Relaxed point defects in AgAlSTe (I212121)

Each is one defect in a periodic cell, named by the atoms that it adds and removes. Nearby atoms may have rearranged, and its site needn't be the most stable one. Unless it was free, the lattice is the bulk crystal's, which may come from another functional.

Ag in place of one Al atom (Ag13Al11S12Te12, charge -1, atomic moments summing to 0.7 μB), loosely relaxed in r2SCAN:
48
Lattice="9.4304 2.9453 5.5382 9.4304 -2.9453 -5.5382 0 11.781 0" pbc="T T T"
Ag 9.439 1.207 -3.683
Ag 9.454 7.232 -3.683
S 13.775 0.041 -2.812
S 4.955 2.912 -2.787
S 11.366 2.933 -2.758
S 7.355 5.939 -2.771
S 7.408 -0.058 -2.692
S 13.891 5.879 -2.746
S 4.936 8.844 -2.74
S 11.38 8.84 -2.723
Ag 9.452 4.643 -1.917
Ag 15.776 10.591 -1.799
Ag 3.164 4.457 -1.692
Ag 9.474 10.428 -1.666
Ag 2.98 10.35 -1.585
Al 6.221 1.501 -1.539
Al 12.581 1.493 -1.533
Ag 15.897 4.572 -1.531
Al 6.206 7.417 -1.504
Al 12.649 7.366 -1.543
Te 7.907 2.979 -0.213
Te 11.071 5.889 -0.084
Te 7.936 8.72 -0.051
Te 14.289 8.774 -0.116
Te 4.698 0.04 0.005
Te 1.595 2.865 0.014
Te 14.223 2.873 -0.037
Te 11.048 0.11 0.058
Te 4.743 5.947 0.06
Te 1.525 8.711 0.121
Te 17.349 11.835 0.119
Te 17.447 5.946 0.28
Al 9.315 1.53 1.447
Al 9.532 7.292 1.493
Al 3.143 1.449 1.553
Al 15.665 1.413 1.575
Al 15.664 7.319 1.552
Al 3.181 7.363 1.59
Ag 12.594 10.101 1.584
Ag 6.372 10.243 1.635
Ag 6.398 4.349 1.664
Ag 12.54 4.271 1.662
S 7.984 11.998 2.6
S 10.774 8.679 2.657
S 10.577 2.95 2.755
S 8.216 5.901 2.778
Ag 9.314 10.325 3.867
Al 9.404 4.428 4.039

Al in place of one S atom (Ag12Al13S11Te12, charge +1), relaxed in r2SCAN:
48
Lattice="9.4304 2.9453 5.5382 9.4304 -2.9453 -5.5382 0 11.781 0" pbc="T T T"
Ag 9.48 1.331 -3.877
Ag 9.423 6.975 -3.798
S 7.401 0.087 -2.776
S 4.969 2.949 -2.769
S 11.305 2.951 -2.772
S 7.404 5.807 -2.765
S 13.818 5.818 -2.82
S 4.996 8.839 -2.772
Al 10.999 8.828 -2.776
S 13.805 0.073 -2.725
Ag 9.437 10.701 -1.769
Ag 15.77 4.525 -1.698
Ag 9.473 4.558 -1.657
Ag 3.244 10.512 -1.689
Al 6.259 7.382 -1.582
Ag 15.808 10.439 -1.571
Al 6.197 1.539 -1.487
Al 12.58 1.55 -1.521
Al 12.445 7.052 -1.483
Te 1.646 3.121 -0.284
Te 14.118 8.679 -0.161
Te 8.039 8.755 -0.231
Te 1.678 8.765 -0.066
Te 7.905 2.871 -0.048
Te 14.222 2.889 -0.018
Te 4.796 5.943 0.008
Te 17.342 5.968 0.048
Te 11.107 0.07 0.063
Te 4.686 0.154 0.158
Te 17.466 11.872 0.214
Te 11.082 5.723 0.275
Al 9.376 1.425 1.533
Al 3.004 1.784 1.473
Al 3.159 7.288 1.515
Al 9.425 7.306 1.518
Al 15.631 7.299 1.485
Al 15.689 1.46 1.576
Ag 6.385 10.18 1.56
Ag 6.326 4.3 1.699
Ag 12.683 10.113 1.683
Ag 12.659 4.056 1.935
S 10.542 8.927 2.662
S 8.129 5.891 2.76
S 8.103 11.783 2.768
S 10.54 2.858 2.864
Ag 12.651 7.732 3.599
Al 9.424 4.481 4.006
Al 9.377 10.356 3.998

Al in place of one S atom (Ag12Al13S11Te12, charge +3), loosely relaxed in r2SCAN:
48
Lattice="9.4304 2.9453 5.5382 9.4304 -2.9453 -5.5382 0 11.781 0" pbc="T T T"
Al 11.716 7.992 -4.116
Ag 9.212 7.049 -3.957
Ag 9.455 1.477 -3.8
S 7.382 0.137 -2.894
S 13.866 5.861 -2.863
S 4.893 2.982 -2.814
S 7.342 5.826 -2.78
S 13.902 0.067 -2.671
S 11.322 2.918 -2.71
S 4.938 8.916 -2.666
Ag 9.324 4.426 -1.775
Ag 15.8 4.403 -1.765
Ag 3.073 4.561 -1.707
Al 6.255 1.624 -1.646
Ag 15.861 10.432 -1.604
Al 12.561 1.492 -1.48
Al 12.653 7.195 -1.514
Al 6.2 7.38 -1.545
Ag 9.04 10.903 -1.401
Ag 3.127 10.409 -1.233
Te 14.184 2.906 -0.055
Te 10.967 5.884 -0.092
Te 7.952 8.698 -0.147
Te 14.123 8.81 -0.141
Te 1.562 2.899 0.016
Te 7.869 2.866 -0.005
Te 4.767 5.873 0.025
Te 17.28 5.939 0.005
Te 4.944 0.103 0.143
Te 17.384 0.127 0.146
Te 1.576 8.563 0.082
Te 11.106 11.771 0.052
Al 3.441 1.834 1.328
Al 9.495 1.449 1.502
Al 9.465 7.332 1.482
Al 15.587 7.332 1.454
Al 15.616 1.472 1.565
Ag 12.521 4.326 1.628
Al 3.233 7.187 1.616
Ag 6.394 4.404 1.762
Ag 6.568 10.087 1.767
Ag 12.693 10.194 1.773
S 10.624 8.858 2.714
S 10.72 2.869 2.837
S 8.282 5.87 2.766
S 8.192 11.851 2.781
Al 9.289 10.252 3.889
Al 9.479 4.38 3.979

Al in place of one S atom (Ag12Al13S11Te12, charge -1), relaxed in r2SCAN:
48
Lattice="9.4304 2.9453 5.5382 9.4304 -2.9453 -5.5382 0 11.781 0" pbc="T T T"
Ag 9.597 1.351 -4.03
Ag 9.201 7.669 -3.594
S 7.548 -0.002 -2.933
S 5.126 2.933 -2.79
S 11.317 2.932 -2.789
S 5.081 8.822 -2.789
Al 11.291 8.818 -2.795
S 13.903 5.676 -2.652
S 7.544 5.865 -2.648
Ag 9.206 9.971 -1.979
Ag 15.573 10.256 -1.844
Al 6.373 1.44 -1.64
Al 12.564 1.436 -1.606
Ag 3.19 10.298 -1.63
Ag 15.832 4.268 -1.541
Ag 9.59 4.52 -1.548
Al 12.633 7.167 -1.468
Al 6.296 7.384 -1.504
Te 1.689 2.913 -0.32
Te 10.941 -0.113 -0.229
Te 17.188 0.027 -0.185
Te 4.808 0.118 -0.059
Te 7.932 2.826 -0.077
Te 4.639 5.98 -0.074
Te 14.066 2.813 0.036
Te 17.369 5.981 0.032
Te 14.236 8.682 0.013
Te 7.758 8.782 0.137
Te 1.505 8.921 0.192
Te 11.123 5.887 0.286
Al 9.439 1.33 1.426
Al 3.208 1.634 1.423
Al 15.731 1.423 1.464
Ag 6.399 4.525 1.516
Al 3.137 7.368 1.561
Al 9.437 7.401 1.567
Al 15.803 7.367 1.592
Ag 12.629 10.282 1.586
Ag 6.132 10.317 1.796
Ag 12.618 4.181 1.945
S 4.475 3.125 2.612
S 10.606 8.997 2.725
S 8.185 11.764 2.744
S 10.602 2.752 2.77
S 8.222 5.877 2.75
Ag 12.611 7.563 3.563
Al 9.437 4.35 3.928
Al 9.441 10.421 4.066

Al in place of one S atom (Ag12Al13S11Te12, charge -3), relaxed in r2SCAN:
48
Lattice="9.4304 2.9453 5.5382 9.4304 -2.9453 -5.5382 0 11.781 0" pbc="T T T"
Ag 9.682 1.278 -3.969
Ag 9.403 7.052 -3.619
S 7.474 0.131 -2.941
S 13.748 0.072 -2.882
S 11.32 2.949 -2.773
S 5.038 2.952 -2.772
S 5.155 8.839 -2.772
Al 10.875 8.837 -2.772
S 13.748 5.821 -2.662
S 7.472 5.764 -2.603
Ag 9.399 10.618 -1.923
Ag 3.211 10.401 -1.771
Ag 15.586 10.442 -1.67
Al 12.529 1.426 -1.561
Al 6.296 1.497 -1.582
Ag 15.749 4.501 -1.595
Ag 9.676 4.617 -1.578
Al 6.359 7.407 -1.5
Al 12.416 7.387 -1.521
Te 1.756 2.976 -0.361
Te 7.962 2.855 -0.086
Te 1.592 8.819 -0.097
Te 17.347 0.014 -0.018
Te 4.77 0.125 -0.042
Te 14.155 2.803 -0.018
Te 4.729 6.026 0.014
Te 14.198 8.707 0.037
Te 7.91 8.824 0.011
Te 17.398 5.982 0.074
Te 11.027 11.799 0.088
Te 11.187 5.862 0.353
Al 15.795 1.431 1.494
Al 2.986 1.451 1.513
Al 9.377 7.299 1.524
Al 9.402 1.408 1.572
Ag 6.318 4.327 1.594
Al 15.732 7.343 1.572
Al 3.102 7.412 1.55
Ag 6.151 10.173 1.664
Ag 12.646 10.222 1.765
Ag 12.682 4.069 1.952
S 10.51 8.881 2.689
S 10.514 2.905 2.834
S 8.089 5.891 2.767
S 8.083 11.783 2.764
Ag 12.671 7.723 3.581
Al 9.38 4.483 4.005
Al 9.4 10.377 3.955

Al in place of one S atom (Ag12Al13S11Te12, charge -2, atomic moments summing to 0.4 μB), relaxed in r2SCAN:
48
Lattice="9.4304 2.9453 5.5382 9.4304 -2.9453 -5.5382 0 11.781 0" pbc="T T T"
Ag 9.612 1.388 -4.032
Ag 9.19 7.656 -3.608
S 7.568 0.013 -2.952
S 5.144 2.93 -2.791
S 11.35 2.931 -2.79
S 5.12 8.82 -2.789
Al 11.247 8.819 -2.791
S 13.904 5.701 -2.628
S 7.565 5.846 -2.63
Ag 9.187 9.981 -1.969
Ag 15.54 10.209 -1.834
Ag 3.175 10.252 -1.669
Al 6.383 1.428 -1.637
Al 12.566 1.395 -1.612
Ag 15.823 4.277 -1.527
Ag 9.605 4.475 -1.546
Al 12.591 7.214 -1.486
Al 6.326 7.381 -1.502
Te 1.699 2.944 -0.319
Te 17.18 0.019 -0.202
Te 10.932 11.667 -0.203
Te 4.778 0.121 -0.104
Te 7.939 2.807 -0.058
Te 4.637 6.003 -0.073
Te 14.063 2.789 0.039
Te 17.379 5.998 0.016
Te 14.207 8.68 0.06
Te 7.744 8.788 0.159
Te 1.499 8.921 0.159
Te 11.129 5.86 0.281
Al 3.162 1.588 1.443
Al 9.485 1.337 1.471
Al 15.76 1.421 1.463
Ag 6.393 4.519 1.503
Al 9.428 7.368 1.538
Al 3.138 7.409 1.567
Al 15.815 7.375 1.592
Ag 12.61 10.335 1.624
Ag 6.1 10.372 1.792
Ag 12.644 4.184 1.954
S 4.472 3.101 2.589
S 10.6 8.943 2.694
S 8.186 11.765 2.747
S 10.599 2.807 2.798
S 8.202 5.877 2.75
Ag 12.641 7.568 3.544
Al 9.43 4.383 3.956
Al 9.486 10.413 4.022

Al in place of one Te atom (Ag12Al13S12Te11, charge +1), loosely relaxed in r2SCAN:
48
Lattice="9.4304 2.9453 5.5382 9.4304 -2.9453 -5.5382 0 11.781 0" pbc="T T T"
Ag 10.63 0.717 -3.971
Ag 9.428 7.259 -3.845
Al 12.343 -1.169 -3.449
S 5.007 8.787 -2.872
S 11.316 2.932 -2.755
S 4.954 3.018 -2.833
S 7.506 5.883 -2.774
S 13.776 5.898 -2.82
S 7.339 0.075 -2.704
S 11.29 8.816 -2.617
S 13.93 0.05 -2.429
Ag 3.226 10.276 -1.778
Ag 9.37 10.627 -1.781
Ag 9.418 4.477 -1.64
Ag 15.768 4.707 -1.588
Al 6.229 7.346 -1.591
Al 6.124 1.572 -1.546
Al 12.605 7.352 -1.497
Al 12.613 1.599 -1.405
Ag 16.054 10.434 -1.444
Al 2.098 2.379 -0.426
Te 14.306 8.718 -0.062
Te 1.582 8.787 -0.071
Te 7.777 8.864 -0.129
Te 11.026 0.081 0.037
Te 4.189 0.51 -0.042
Te 7.79 2.845 -0.015
Te 14.19 3.027 0.039
Te 4.634 5.9 -0.023
Te 10.991 5.988 0.044
Te 17.544 0.36 0.135
Te 17.564 5.768 0.237
Al 9.315 7.424 1.434
Al 9.279 1.345 1.508
Al 15.817 7.279 1.511
Al 3.091 7.353 1.513
Ag 6.078 10.309 1.515
Al 15.67 1.525 1.566
Ag 12.535 10.074 1.588
Ag 12.401 4.25 1.722
Ag 6.221 4.354 1.684
S 10.505 2.819 2.71
S 8.076 5.984 2.668
S 10.572 8.815 2.752
S 8.059 11.654 2.757
Al 9.441 4.546 3.729
Ag 12.465 7.433 3.7
Al 9.351 10.264 4.062

Al in place of one Te atom (Ag12Al13S12Te11, charge +3), loosely relaxed in r2SCAN:
48
Lattice="9.4304 2.9453 5.5382 9.4304 -2.9453 -5.5382 0 11.781 0" pbc="T T T"
Ag 9.556 7.047 -3.733
Ag 9.118 1.816 -3.299
S 11.519 2.587 -3.023
S 7.326 5.938 -2.954
S 13.923 -0.03 -2.809
S 4.891 2.99 -2.793
S 13.711 5.915 -2.793
S 4.918 8.828 -2.817
S 11.226 8.901 -2.831
S 7.393 -0.014 -2.739
Ag 3.082 10.41 -1.768
Ag 3.177 4.603 -1.671
Ag 15.614 4.631 -1.67
Al 6.221 7.406 -1.669
Ag 9.306 10.33 -1.67
Al 6.141 1.497 -1.59
Al 12.509 7.461 -1.608
Ag 9.076 4.956 -1.523
Al 12.69 1.321 -1.42
Te 7.941 2.784 -0.18
Te 14.218 8.827 -0.197
Te 1.615 8.7 -0.091
Te 4.637 0.07 -0.034
Te 14.167 2.885 -0.038
Te 11.083 5.917 -0.021
Te 7.784 8.694 -0.029
Te 11.063 11.678 -0.021
Te 4.87 5.889 0.122
Te 17.332 5.892 0.058
Te 17.52 0.14 0.218
Al 2.875 3.978 0.926
Al 9.445 1.316 1.419
Al 15.59 7.305 1.407
Al 15.645 1.447 1.535
Al 3.116 1.452 1.509
Al 9.426 7.287 1.458
Al 3.162 7.381 1.494
Ag 6.226 10.235 1.64
Ag 12.549 4.24 1.733
Ag 6.658 4.272 1.73
Ag 12.569 10.03 1.672
S 10.515 2.899 2.652
S 8.18 11.686 2.684
S 10.631 8.703 2.809
S 8.138 6.03 2.882
Al 8.804 4.019 3.513
Ag 6.653 13.434 3.887
Al 9.395 10.254 3.987

Al in place of one Te atom (Ag12Al13S12Te11, charge -1), loosely relaxed in r2SCAN:
48
Lattice="9.4304 2.9453 5.5382 9.4304 -2.9453 -5.5382 0 11.781 0" pbc="T T T"
Ag 9.134 0.253 -4.712
Ag 9.502 7.62 -3.902
S 5.34 2.874 -2.949
S 11.393 2.856 -2.917
S 7.497 -0.163 -2.762
S 7.663 5.946 -2.784
S 13.819 5.881 -2.761
S 4.965 8.784 -2.756
S 11.492 8.913 -2.769
S 13.927 0.072 -2.557
Ag 9.623 4.293 -1.711
Ag 15.792 10.123 -1.669
Ag 9.533 10.253 -1.721
Al 6.397 1.452 -1.586
Ag 3.594 4.202 -1.645
Al 6.331 7.371 -1.611
Ag 3.135 10.4 -1.631
Al 12.625 1.601 -1.47
Al 12.626 7.371 -1.517
Ag 15.658 4.373 -1.449
Al 1.914 2.905 -0.325
Te 4.741 6.019 -0.055
Te 7.826 8.829 -0.05
Te 11.002 0.125 -0.011
Te 17.14 0.108 -0.039
Te 4.68 0.25 -0.022
Te 7.913 2.882 -0.034
Te 17.525 5.866 0.041
Te 11.016 5.962 0.025
Te 1.557 8.803 0.013
Te 14.237 8.676 0.065
Te 13.915 3.047 0.272
Al 15.545 1.451 1.534
Al 15.977 7.348 1.523
Al 3.138 7.376 1.535
Al 9.367 7.401 1.502
Al 9.402 1.473 1.571
Al 3.162 1.794 1.612
Ag 6.208 4.343 1.595
Ag 12.543 10.256 1.612
Ag 6.164 10.362 1.57
S 7.991 5.972 2.645
Ag 11.656 5.163 2.682
S 10.649 8.831 2.723
S 8.19 11.696 2.713
S 10.419 2.915 2.972
Al 9.478 10.291 3.955
Al 9.236 4.689 4.061

Al in place of one Te atom (Ag12Al13S12Te11, charge -3), loosely relaxed in r2SCAN:
48
Lattice="9.4304 2.9453 5.5382 9.4304 -2.9453 -5.5382 0 11.781 0" pbc="T T T"
Ag 8.584 0.725 -4.806
Ag 9.51 7.439 -3.75
Ag 10.245 -0.168 -2.829
S 5.107 2.888 -2.827
S 11.423 3.036 -2.793
S 7.296 -0.161 -2.696
S 13.864 -0.08 -2.728
S 13.965 5.819 -2.671
S 7.531 5.908 -2.65
S 4.901 8.733 -2.69
S 11.461 8.643 -2.62
Al 12.528 1.403 -1.67
Ag 3.102 10.513 -1.673
Ag 9.564 4.382 -1.6
Ag 15.714 10.272 -1.61
Al 6.209 1.403 -1.523
Ag 15.863 4.2 -1.454
Al 12.674 7.234 -1.436
Al 6.325 7.436 -1.449
Ag 3.359 3.799 -1.246
Te 8.081 8.869 -0.161
Te 10.885 0.068 -0.09
Te 7.821 2.861 -0.062
Te 4.735 6.004 -0.02
Te 17.216 6.175 -0.011
Te 1.608 8.8 0.035
Te 4.711 0.072 0.108
Te 14.035 2.767 0.059
Te 14.107 8.774 0.123
Te 17.222 11.781 0.106
Al 1.534 3.064 0.187
Te 11.064 5.908 0.159
Al 9.376 1.493 1.534
Al 15.555 1.32 1.603
Al 2.919 1.482 1.551
Al 3.244 7.404 1.576
Al 9.355 7.37 1.569
Al 15.711 7.451 1.65
Ag 6.364 10.174 1.576
Ag 6.221 4.365 1.664
Ag 12.363 10.259 1.664
Ag 12.478 4.206 1.896
S 8.15 5.819 2.719
S 8.161 11.786 2.761
S 10.476 2.914 2.885
S 10.571 8.812 2.85
Al 9.449 10.369 3.988
Al 9.471 4.588 4.308

Al in place of one Te atom (Ag12Al13S12Te11, charge +2, atomic moments summing to 0.4 μB), loosely relaxed in r2SCAN:
48
Lattice="9.4304 2.9453 5.5382 9.4304 -2.9453 -5.5382 0 11.781 0" pbc="T T T"
Ag 9.628 7.046 -3.722
S 11.563 2.561 -3.072
S 7.367 5.951 -2.971
Ag 8.99 2.287 -2.874
S 7.377 0.015 -2.762
S 4.887 3.012 -2.771
S 13.797 5.85 -2.811
S 4.932 8.818 -2.816
S 11.295 8.843 -2.752
S 14.084 -0.109 -2.703
Ag 3.1 10.402 -1.77
Ag 9.301 10.391 -1.694
Al 6.087 1.47 -1.596
Ag 15.665 4.545 -1.6
Ag 2.99 4.583 -1.587
Ag 9.123 4.907 -1.566
Al 6.229 7.387 -1.648
Al 12.59 7.387 -1.61
Al 12.768 1.301 -1.522
Te 7.923 2.753 -0.179
Te 14.295 8.755 -0.197
Te 1.657 8.664 -0.09
Te 7.803 8.732 -0.071
Te 11.104 11.706 -0.077
Te 4.518 0.168 -0.013
Te 14.151 2.854 -0.011
Te 4.888 5.852 0.004
Te 11.095 5.898 -0.022
Te 17.425 5.825 0.118
Te 17.598 0.189 0.269
Al 2.163 3.86 0.717
Al 9.473 1.283 1.405
Al 3.261 7.308 1.442
Al 9.411 7.307 1.405
Al 15.644 7.264 1.44
Ag 6.188 10.312 1.531
Al 15.656 1.439 1.553
Ag 12.64 10.055 1.593
Al 3.085 1.583 1.674
Ag 6.558 4.304 1.726
Ag 12.567 4.258 1.758
S 10.496 2.889 2.637
S 10.613 8.773 2.677
S 8.187 11.681 2.688
S 8.133 6.007 2.82
Al 8.747 3.975 3.48
Ag 6.739 13.46 3.937
Al 9.415 10.235 3.98

Al in place of one Te atom (Ag12Al13S12Te11, charge -2, atomic moments summing to 0.4 μB), loosely relaxed in r2SCAN:
48
Lattice="9.4304 2.9453 5.5382 9.4304 -2.9453 -5.5382 0 11.781 0" pbc="T T T"
Ag 8.519 0.632 -4.8
Ag 9.521 7.458 -3.749
Ag 10.182 -0.336 -2.804
S 5.139 2.854 -2.828
S 11.41 2.937 -2.835
S 13.926 5.788 -2.697
S 7.541 5.924 -2.676
S 4.881 8.74 -2.708
S 11.5 8.71 -2.651
S 7.33 -0.198 -2.633
S 13.945 -0.015 -2.614
Ag 9.588 4.382 -1.662
Al 12.594 1.476 -1.567
Ag 3.095 10.528 -1.632
Al 6.254 1.409 -1.497
Ag 15.852 4.309 -1.457
Al 12.671 7.246 -1.468
Al 6.29 7.413 -1.478
Ag 15.806 10.18 -1.519
Ag 3.4 3.565 -1.165
Te 8.021 8.873 -0.182
Te 10.915 0.096 -0.084
Te 7.852 2.889 -0.061
Te 4.649 5.955 -0.109
Te 1.597 8.807 0.039
Te 4.689 0.137 0.131
Te 17.26 0.066 0.086
Te 14.074 2.855 0.119
Te 11.039 5.935 0.114
Te 17.305 6.147 0.051
Te 14.117 8.74 0.123
Al 1.474 2.99 0.221
Al 9.374 1.504 1.543
Al 9.345 7.409 1.522
Ag 6.29 10.161 1.539
Al 15.567 1.327 1.623
Ag 6.178 4.39 1.567
Al 3.21 7.357 1.553
Al 3.06 1.619 1.685
Al 15.733 7.431 1.654
Ag 12.364 10.239 1.658
Ag 12.427 4.255 1.888
S 8.076 5.883 2.655
S 8.171 11.757 2.734
S 10.584 8.782 2.85
S 10.458 2.955 2.894
Al 9.465 10.36 3.974
Al 9.373 4.673 4.16

Al in place of one Ag atom (Ag11Al13S12Te12, charge +2), relaxed in r2SCAN:
48
Lattice="9.4304 2.9453 5.5382 9.4304 -2.9453 -5.5382 0 11.781 0" pbc="T T T"
Ag 9.478 1.396 -3.896
Ag 9.398 7.125 -3.869
S 13.765 -0.019 -2.781
S 5.099 2.834 -2.759
S 11.324 2.959 -2.77
S 7.438 5.861 -2.782
S 13.681 5.998 -2.784
S 5.009 8.863 -2.795
S 7.702 -0.183 -2.658
S 11.093 9.016 -2.7
Ag 3.278 4.566 -1.719
Ag 9.457 4.567 -1.748
Ag 15.639 4.578 -1.719
Ag 15.748 10.41 -1.724
Ag 3.144 10.473 -1.729
Al 12.596 1.507 -1.596
Al 6.221 7.366 -1.618
Al 9.438 10.329 -1.569
Al 12.476 7.426 -1.473
Al 6.33 1.445 -1.445
Te 1.624 2.927 -0.135
Te 1.626 8.782 -0.065
Te 7.93 8.75 -0.071
Te 14.184 8.77 -0.052
Te 17.381 0.03 -0.006
Te 10.972 0.053 -0.02
Te 14.195 2.846 -0.011
Te 7.926 2.904 -0.047
Te 17.305 5.924 0.026
Te 11.039 5.923 0.058
Te 4.809 6.008 0.081
Te 4.726 11.819 0.079
Al 15.765 1.374 1.49
Al 3.081 1.539 1.48
Al 15.684 7.292 1.523
Al 3.117 7.379 1.532
Al 9.336 1.461 1.57
Al 9.493 7.328 1.586
Ag 6.319 4.288 1.715
Ag 12.615 4.286 1.737
Ag 6.313 10.211 1.732
Ag 12.603 10.168 1.696
S 10.606 2.933 2.729
S 8.151 5.936 2.76
S 10.652 8.856 2.784
S 8.158 11.741 2.775
Al 9.41 4.454 3.95
Al 9.416 10.311 4.032

Al in place of one Ag atom (Ag11Al13S12Te12, charge +1, atomic moments summing to 0.5 μB), loosely relaxed in r2SCAN:
48
Lattice="9.4304 2.9453 5.5382 9.4304 -2.9453 -5.5382 0 11.781 0" pbc="T T T"
Ag 9.439 1.295 -3.844
Ag 9.448 7.245 -3.835
S 13.762 -0.014 -2.766
S 11.309 2.939 -2.789
S 4.999 2.963 -2.764
S 7.479 5.895 -2.764
S 13.818 5.883 -2.778
S 4.992 8.835 -2.791
S 7.435 -0.019 -2.68
S 11.327 8.839 -2.685
Al 9.462 10.362 -1.891
Ag 9.456 4.534 -1.706
Ag 15.738 4.478 -1.676
Ag 3.197 4.581 -1.691
Ag 3.133 10.428 -1.719
Ag 15.768 10.439 -1.683
Al 12.538 1.474 -1.575
Al 6.263 7.4 -1.581
Al 6.205 1.53 -1.489
Al 12.631 7.337 -1.493
Te 10.925 -0.008 -0.058
Te 1.632 2.884 -0.064
Te 7.993 8.836 -0.146
Te 14.137 2.847 -0.031
Te 7.878 2.897 -0.039
Te 11.067 5.934 0.043
Te 1.618 8.775 -0.023
Te 14.212 8.783 -0.029
Te 4.728 0.038 0.054
Te 17.353 0.099 0.054
Te 17.326 5.928 0.07
Te 4.812 5.989 0.06
Al 9.34 1.434 1.535
Al 15.678 1.448 1.531
Al 3.124 1.457 1.535
Al 3.146 7.348 1.541
Al 15.707 7.342 1.548
Al 9.476 7.361 1.525
Ag 6.312 4.309 1.733
Ag 12.59 4.288 1.735
Ag 6.355 10.22 1.665
Ag 12.559 10.187 1.668
S 10.584 2.908 2.744
S 8.194 5.926 2.741
S 10.626 8.856 2.784
S 8.155 11.752 2.795
Al 9.421 4.447 3.972
Al 9.408 10.315 4.05
